Relaxed crystal structures

Na2Ti12O25 (P1), relaxed in HSE06:
{"group": "P1", "cell": {"a": 7.438, "b": 9.961, "c": 14.507, "alpha": 104.57, "beta": 90, "gamma": 111.91}, "sites": [["Na", "1a", -0.0106, -0.0218, 0.0073], ["Na", "1a", 0.0827, 0.6648, 0.4728], ["Na", "1a", 0.3928, 0.2842, 0.5475], ["Na", "1a", 0.5938, 0.6894, 0.4669], ["Ti", "1a", 0.0577, 0.6159, 0.0995], ["Ti", "1a", 0.0787, 0.6591, 0.8591], ["Ti", "1a", 0.1475, 0.2937, 0.3298], ["Ti", "1a", 0.1862, 0.3725, 0.7469], ["Ti", "1a", 0.2243, 0.9491, 0.7991], ["Ti", "1a", 0.2546, 0.009, 0.2135], ["Ti", "1a", 0.2936, 0.5867, 0.2657], ["Ti", "1a", 0.3345, 0.6662, 0.6846], ["Ti", "1a", 0.3985, 0.2985, 0.1532], ["Ti", "1a", 0.4215, 0.3433, 0.9127], ["Ti", "1a", 0.4855, 0.972, 0.6298], ["Ti", "1a", 0.4964, 0.9938, 0.3853], ["Ti", "1a", 0.5576, 0.6157, 0.1001], ["Ti", "1a", 0.5805, 0.6605, 0.8604], ["Ti", "1a", 0.646, 0.2935, 0.3289], ["Ti", "1a", 0.6863, 0.3737, 0.7466], ["Ti", "1a", 0.7238, 0.9482, 0.7996], ["Ti", "1a", 0.7548, 0.0099, 0.2143], ["Ti", "1a", 0.7932, 0.5876, 0.2654], ["Ti", "1a", 0.8307, 0.6658, 0.6837], ["Ti", "1a", 0.9002, 0.2994, 0.1539], ["Ti", "1a", 0.9211, 0.3427, 0.9132], ["Ti", "1a", 0.9854, 0.9712, 0.6298], ["Ti", "1a", 0.9977, 0.9947, 0.3852], ["O", "1a", 0.0236, 0.5479, 0.2279], ["O", "1a", 0.025, 0.0502, 0.2493], ["O", "1a", 0.0408, 0.5865, 0.9677], ["O", "1a", 0.1018, 0.1841, 0.6829], ["O", "1a", 0.0969, 0.6945, 0.7234], ["O", "1a", 0.124, 0.2137, 0.4272], ["O", "1a", 0.1542, 0.8214, 0.1411], ["O", "1a", 0.169, 0.339, 0.1903], ["O", "1a", 0.1623, 0.8573, 0.9013], ["O", "1a", 0.1772, 0.3561, 0.885], ["O", "1a", 0.2317, 0.9633, 0.6628], ["O", "1a", 0.2498, 0.4638, 0.6459], ["O", "1a", 0.2418, 0.9828, 0.3461], ["O", "1a", 0.2499, 0.4987, 0.3713], ["O", "1a", 0.2843, 0.101, 0.1101], ["O", "1a", 0.3039, 0.6088, 0.1293], ["O", "1a", 0.3137, 0.6279, 0.8262], ["O", "1a", 0.3126, 0.1374, 0.8696], ["O", "1a", 0.3734, 0.7414, 0.5841], ["O", "1a", 0.3803, 0.2608, 0.2866], ["O", "1a", 0.3917, 0.7725, 0.3333], ["O", "1a", 0.434, 0.3728, 0.0451], ["O", "1a", 0.4543, 0.9096, 0.7663], ["O", "1a", 0.4568, 0.4146, 0.7885], ["O", "1a", 0.4832, 0.9774, 0.5065], ["O", "1a", 0.5229, 0.5458, 0.227], ["O", "1a", 0.5246, 0.0493, 0.2459], ["O", "1a", 0.546, 0.5883, 0.9688], ["O", "1a", 0.5815, 0.1844, 0.6828], ["O", "1a", 0.5894, 0.2126, 0.426], ["O", "1a", 0.6015, 0.7038, 0.7271], ["O", "1a", 0.6667, 0.8215, 0.1438], ["O", "1a", 0.6663, 0.3321, 0.188], ["O", "1a", 0.6759, 0.3514, 0.8843], ["O", "1a", 0.6956, 0.859, 0.9033], ["O", "1a", 0.7126, 0.463, 0.6446], ["O", "1a", 0.7345, 0.9706, 0.6638], ["O", "1a", 0.7461, 0.9932, 0.3504], ["O", "1a", 0.7481, 0.4981, 0.3701], ["O", "1a", 0.8018, 0.6036, 0.1283], ["O", "1a", 0.81, 0.6207, 0.8238], ["O", "1a", 0.8165, 0.1016, 0.1115], ["O", "1a", 0.8242, 0.1374, 0.8701], ["O", "1a", 0.8667, 0.7402, 0.5829], ["O", "1a", 0.8805, 0.2611, 0.2896], ["O", "1a", 0.8809, 0.7728, 0.3327], ["O", "1a", 0.9381, 0.3721, 0.0454], ["O", "1a", 0.9541, 0.9087, 0.763], ["O", "1a", 0.9559, 0.412, 0.7848], ["O", "1a", 0.9936, 0.9769, 0.5064]]}

Li2Zr12O25 (P1), relaxed in HSE06:
{"group": "P1", "cell": {"a": 7.938, "b": 10.762, "c": 15.707, "alpha": 104.86, "beta": 90.1, "gamma": 111.65}, "sites": [["Li", "1a", -0.2351, 0.0272, -0.0114], ["Li", "1a", -0.3662, 0.2712, 0.5557], ["Li", "1a", 0.1103, 0.2197, 0.551], ["Li", "1a", 0.3466, 0.6914, 0.4577], ["Zr", "1a", 0.0566, 0.6163, 0.1001], ["Zr", "1a", 0.0763, 0.6531, 0.8597], ["Zr", "1a", 0.1482, 0.2938, 0.3331], ["Zr", "1a", 0.1869, 0.3747, 0.7457], ["Zr", "1a", 0.2224, 0.9466, 0.8025], ["Zr", "1a", 0.2551, 0.0111, 0.2101], ["Zr", "1a", 0.2935, 0.5848, 0.2673], ["Zr", "1a", 0.3322, 0.6671, 0.6808], ["Zr", "1a", 0.4027, 0.3048, 0.1547], ["Zr", "1a", 0.4197, 0.3411, 0.9141], ["Zr", "1a", 0.4842, 0.9738, 0.6291], ["Zr", "1a", 0.4927, 0.9857, 0.3835], ["Zr", "1a", 0.5603, 0.6171, 0.1007], ["Zr", "1a", 0.5767, 0.6545, 0.8601], ["Zr", "1a", 0.6446, 0.2891, 0.3319], ["Zr", "1a", 0.6863, 0.375, 0.7466], ["Zr", "1a", 0.7229, 0.9457, 0.7982], ["Zr", "1a", 0.7564, 0.0116, 0.2118], ["Zr", "1a", 0.7933, 0.5861, 0.2717], ["Zr", "1a", 0.8329, 0.6673, 0.6807], ["Zr", "1a", 0.9039, 0.3087, 0.1572], ["Zr", "1a", 0.9193, 0.3382, 0.9146], ["Zr", "1a", 0.9845, 0.9674, 0.6264], ["Zr", "1a", 0.9943, 0.9859, 0.3813], ["O", "1a", 0.0216, 0.543, 0.2247], ["O", "1a", 0.029, 0.058, 0.2523], ["O", "1a", 0.0358, 0.5739, 0.9654], ["O", "1a", 0.0949, 0.1887, 0.6711], ["O", "1a", 0.0983, 0.6978, 0.7261], ["O", "1a", 0.1062, 0.2125, 0.4301], ["O", "1a", 0.1582, 0.8186, 0.1406], ["O", "1a", 0.1729, 0.3455, 0.1967], ["O", "1a", 0.1757, 0.8508, 0.899], ["O", "1a", 0.1705, 0.3453, 0.8789], ["O", "1a", 0.2363, 0.9744, 0.6702], ["O", "1a", 0.2322, 0.4618, 0.644], ["O", "1a", 0.2461, 0.9872, 0.3425], ["O", "1a", 0.2504, 0.5009, 0.3717], ["O", "1a", 0.3002, 0.1068, 0.1138], ["O", "1a", 0.305, 0.6094, 0.1347], ["O", "1a", 0.3084, 0.6164, 0.819], ["O", "1a", 0.3193, 0.1384, 0.872], ["O", "1a", 0.3764, 0.7504, 0.5832], ["O", "1a", 0.3794, 0.2594, 0.287], ["O", "1a", 0.3851, 0.7691, 0.3469], ["O", "1a", 0.4377, 0.3799, 0.0472], ["O", "1a", 0.4506, 0.9024, 0.7609], ["O", "1a", 0.4576, 0.4163, 0.7906], ["O", "1a", 0.488, 0.9784, 0.5066], ["O", "1a", 0.5234, 0.5451, 0.2254], ["O", "1a", 0.5284, 0.056, 0.2504], ["O", "1a", 0.5407, 0.5794, 0.9662], ["O", "1a", 0.5927, 0.1912, 0.666], ["O", "1a", 0.6058, 0.2082, 0.4314], ["O", "1a", 0.601, 0.7042, 0.7289], ["O", "1a", 0.6622, 0.8214, 0.1386], ["O", "1a", 0.6701, 0.34, 0.194], ["O", "1a", 0.6733, 0.3437, 0.8783], ["O", "1a", 0.6778, 0.8564, 0.9026], ["O", "1a", 0.7263, 0.4591, 0.6425], ["O", "1a", 0.7398, 0.9816, 0.6727], ["O", "1a", 0.7413, 0.9855, 0.3413], ["O", "1a", 0.7483, 0.491, 0.3671], ["O", "1a", 0.802, 0.6039, 0.133], ["O", "1a", 0.806, 0.6147, 0.8183], ["O", "1a", 0.805, 0.1061, 0.1096], ["O", "1a", 0.8139, 0.1285, 0.8885], ["O", "1a", 0.8725, 0.7554, 0.588], ["O", "1a", 0.8795, 0.2566, 0.2851], ["O", "1a", 0.8905, 0.7789, 0.3309], ["O", "1a", 0.9404, 0.3769, 0.0476], ["O", "1a", 0.9506, 0.9026, 0.763], ["O", "1a", 0.9551, 0.412, 0.7887], ["O", "1a", 1.0013, 1.0008, 0.5091]]}

Li2Ti12O25 (P1), relaxed in HSE06:
{"group": "P1", "cell": {"a": 7.45, "b": 9.954, "c": 14.555, "alpha": 104.24, "beta": 89.98, "gamma": 111.97}, "sites": [["Li", "1a", 0.1111, -0.0205, 0.0067], ["Li", "1a", -0.1553, 0.6897, 0.4551], ["Li", "1a", 0.1338, 0.2677, 0.5583], ["Li", "1a", 0.351, 0.7017, 0.4557], ["Ti", "1a", 0.0577, 0.6158, 0.0989], ["Ti", "1a", 0.0794, 0.6592, 0.8592], ["Ti", "1a", 0.1467, 0.2936, 0.3288], ["Ti", "1a", 0.1884, 0.3758, 0.7508], ["Ti", "1a", 0.2264, 0.9507, 0.7978], ["Ti", "1a", 0.255, 0.008, 0.2157], ["Ti", "1a", 0.2916, 0.5841, 0.2628], ["Ti", "1a", 0.3349, 0.6681, 0.6853], ["Ti", "1a", 0.4001, 0.3002, 0.1536], ["Ti", "1a", 0.4233, 0.3431, 0.9131], ["Ti", "1a", 0.4898, 0.9759, 0.6313], ["Ti", "1a", 0.499, 0.9951, 0.3869], ["Ti", "1a", 0.5577, 0.6158, 0.0987], ["Ti", "1a", 0.5829, 0.6629, 0.8606], ["Ti", "1a", 0.6454, 0.29, 0.3281], ["Ti", "1a", 0.6872, 0.3746, 0.7456], ["Ti", "1a", 0.7259, 0.9503, 0.8009], ["Ti", "1a", 0.7549, 0.0084, 0.2125], ["Ti", "1a", 0.7916, 0.5828, 0.2626], ["Ti", "1a", 0.834, 0.6675, 0.6855], ["Ti", "1a", 0.8997, 0.2966, 0.1523], ["Ti", "1a", 0.9198, 0.3431, 0.9133], ["Ti", "1a", 0.9842, 0.9704, 0.6302], ["Ti", "1a", 0.9929, 0.9886, 0.3829], ["O", "1a", 0.0225, 0.5462, 0.2251], ["O", "1a", 0.0238, 0.0473, 0.2498], ["O", "1a", 0.0429, 0.5886, 0.9681], ["O", "1a", 0.0957, 0.1922, 0.6764], ["O", "1a", 0.102, 0.7027, 0.7271], ["O", "1a", 0.1061, 0.2113, 0.4264], ["O", "1a", 0.1553, 0.8225, 0.1406], ["O", "1a", 0.1691, 0.3378, 0.1902], ["O", "1a", 0.1665, 0.8586, 0.9032], ["O", "1a", 0.1772, 0.3541, 0.8847], ["O", "1a", 0.2369, 0.9744, 0.6666], ["O", "1a", 0.2321, 0.464, 0.6464], ["O", "1a", 0.2419, 0.9826, 0.3464], ["O", "1a", 0.2487, 0.4971, 0.3693], ["O", "1a", 0.286, 0.1011, 0.1105], ["O", "1a", 0.3035, 0.6084, 0.1285], ["O", "1a", 0.3134, 0.6264, 0.8259], ["O", "1a", 0.3138, 0.1366, 0.8727], ["O", "1a", 0.3729, 0.7456, 0.5873], ["O", "1a", 0.3787, 0.2578, 0.2869], ["O", "1a", 0.384, 0.7667, 0.335], ["O", "1a", 0.4336, 0.3709, 0.0451], ["O", "1a", 0.4561, 0.9109, 0.766], ["O", "1a", 0.4571, 0.4129, 0.7876], ["O", "1a", 0.4854, 0.969, 0.5056], ["O", "1a", 0.5221, 0.5436, 0.2245], ["O", "1a", 0.5245, 0.0482, 0.2454], ["O", "1a", 0.544, 0.5862, 0.9681], ["O", "1a", 0.5936, 0.1849, 0.6847], ["O", "1a", 0.6029, 0.2067, 0.4235], ["O", "1a", 0.6011, 0.7017, 0.7269], ["O", "1a", 0.6631, 0.8195, 0.1439], ["O", "1a", 0.6662, 0.3323, 0.1877], ["O", "1a", 0.6758, 0.3529, 0.8853], ["O", "1a", 0.6911, 0.8593, 0.9026], ["O", "1a", 0.7347, 0.468, 0.6471], ["O", "1a", 0.7377, 0.9728, 0.6657], ["O", "1a", 0.742, 0.9842, 0.3473], ["O", "1a", 0.7473, 0.4953, 0.367], ["O", "1a", 0.8024, 0.6047, 0.1279], ["O", "1a", 0.8121, 0.6237, 0.8245], ["O", "1a", 0.814, 0.1005, 0.1111], ["O", "1a", 0.822, 0.1396, 0.8694], ["O", "1a", 0.8756, 0.7491, 0.5862], ["O", "1a", 0.8801, 0.2589, 0.2872], ["O", "1a", 0.8824, 0.7662, 0.3375], ["O", "1a", 0.9381, 0.3732, 0.0451], ["O", "1a", 0.9567, 0.9128, 0.7643], ["O", "1a", 0.9573, 0.4156, 0.7882], ["O", "1a", 0.9897, 0.9804, 0.5064]]}

K2Ti12O25 (P1), relaxed in HSE06:
{"group": "P1", "cell": {"a": 7.501, "b": 9.928, "c": 14.744, "alpha": 103.33, "beta": 90, "gamma": 112.2}, "sites": [["K", "1a", -0.0348, -0.0699, 0.0207], ["K", "1a", 0.0937, 0.689, 0.4626], ["K", "1a", 0.3834, 0.2681, 0.5528], ["K", "1a", 0.5984, 0.6972, 0.4598], ["Ti", "1a", 0.0578, 0.6151, 0.0975], ["Ti", "1a", 0.0824, 0.6617, 0.8591], ["Ti", "1a", 0.1429, 0.2876, 0.3214], ["Ti", "1a", 0.1856, 0.3751, 0.7519], ["Ti", "1a", 0.2277, 0.9547, 0.7978], ["Ti", "1a", 0.255, 0.0065, 0.2172], ["Ti", "1a", 0.2924, 0.5856, 0.2592], ["Ti", "1a", 0.336, 0.6721, 0.6902], ["Ti", "1a", 0.3985, 0.2961, 0.1517], ["Ti", "1a", 0.4219, 0.3448, 0.9143], ["Ti", "1a", 0.488, 0.9752, 0.6313], ["Ti", "1a", 0.497, 0.9932, 0.3856], ["Ti", "1a", 0.556, 0.6141, 0.0975], ["Ti", "1a", 0.5779, 0.6614, 0.8593], ["Ti", "1a", 0.6449, 0.2894, 0.3223], ["Ti", "1a", 0.6882, 0.3753, 0.7522], ["Ti", "1a", 0.7251, 0.9536, 0.7987], ["Ti", "1a", 0.7504, 0.0059, 0.2165], ["Ti", "1a", 0.7925, 0.5858, 0.2585], ["Ti", "1a", 0.8356, 0.6735, 0.6917], ["Ti", "1a", 0.8971, 0.2965, 0.1518], ["Ti", "1a", 0.9215, 0.3444, 0.9148], ["Ti", "1a", 0.986, 0.9747, 0.631], ["Ti", "1a", 0.9952, 0.9928, 0.385], ["O", "1a", 0.0222, 0.5449, 0.2227], ["O", "1a", 0.0213, 0.0442, 0.2466], ["O", "1a", 0.0432, 0.5929, 0.969], ["O", "1a", 0.1004, 0.189, 0.6868], ["O", "1a", 0.1009, 0.7021, 0.7275], ["O", "1a", 0.1072, 0.2064, 0.4189], ["O", "1a", 0.1536, 0.8204, 0.1447], ["O", "1a", 0.1652, 0.3314, 0.1852], ["O", "1a", 0.1805, 0.8595, 0.8975], ["O", "1a", 0.1783, 0.3586, 0.8881], ["O", "1a", 0.2352, 0.9718, 0.663], ["O", "1a", 0.2438, 0.4705, 0.6531], ["O", "1a", 0.2417, 0.984, 0.3494], ["O", "1a", 0.2464, 0.4903, 0.3603], ["O", "1a", 0.2985, 0.0997, 0.1145], ["O", "1a", 0.3032, 0.6074, 0.1253], ["O", "1a", 0.3128, 0.6272, 0.827], ["O", "1a", 0.3172, 0.1416, 0.8676], ["O", "1a", 0.3779, 0.7515, 0.5925], ["O", "1a", 0.3781, 0.2558, 0.2842], ["O", "1a", 0.3842, 0.7685, 0.3278], ["O", "1a", 0.4341, 0.3722, 0.0444], ["O", "1a", 0.4579, 0.917, 0.7647], ["O", "1a", 0.458, 0.417, 0.7913], ["O", "1a", 0.4814, 0.9767, 0.5064], ["O", "1a", 0.5219, 0.545, 0.2224], ["O", "1a", 0.5216, 0.0433, 0.2477], ["O", "1a", 0.5486, 0.5928, 0.9691], ["O", "1a", 0.5874, 0.1892, 0.6866], ["O", "1a", 0.5988, 0.2071, 0.4194], ["O", "1a", 0.602, 0.7065, 0.7294], ["O", "1a", 0.6658, 0.82, 0.1446], ["O", "1a", 0.6659, 0.3322, 0.1858], ["O", "1a", 0.6776, 0.3558, 0.8876], ["O", "1a", 0.6779, 0.8597, 0.8987], ["O", "1a", 0.7259, 0.4717, 0.6542], ["O", "1a", 0.7374, 0.9759, 0.6638], ["O", "1a", 0.7415, 0.984, 0.35], ["O", "1a", 0.7436, 0.4914, 0.3607], ["O", "1a", 0.8015, 0.6036, 0.1243], ["O", "1a", 0.815, 0.6309, 0.8289], ["O", "1a", 0.8006, 0.0997, 0.1147], ["O", "1a", 0.8231, 0.1414, 0.8681], ["O", "1a", 0.8726, 0.7519, 0.5933], ["O", "1a", 0.8773, 0.2563, 0.2847], ["O", "1a", 0.8837, 0.7687, 0.3272], ["O", "1a", 0.9371, 0.372, 0.0446], ["O", "1a", 0.9574, 0.9162, 0.766], ["O", "1a", 0.9573, 0.4161, 0.7902], ["O", "1a", 0.9939, 0.9763, 0.5062]]}

ZrO2 (I41/amd), relaxed in HSE06:
{"group": "I4_1/amd", "origin": 1, "cell": {"a": 4.001, "c": 10.67}, "sites": [["Zr", "4a", 0, 0, 0], ["O", "8e", 0, 0, 0.2009]]}

ZrO2 (C2/m), relaxed in HSE06:
{"group": "C2/m", "cell": {"a": 13.222, "b": 3.979, "c": 7.027, "beta": 107.09}, "sites": [["Zr", "4i", 0.1928, 0, 0.2872], ["Zr", "4i", 0.1011, 0, 0.7113], ["O", "4i", 0.1301, 0, 0.0044], ["O", "4i", 0.2601, 0, 0.6465], ["O", "4i", 0.0588, 0, 0.3781], ["O", "4i", 0.3557, 0, 0.2899]]}
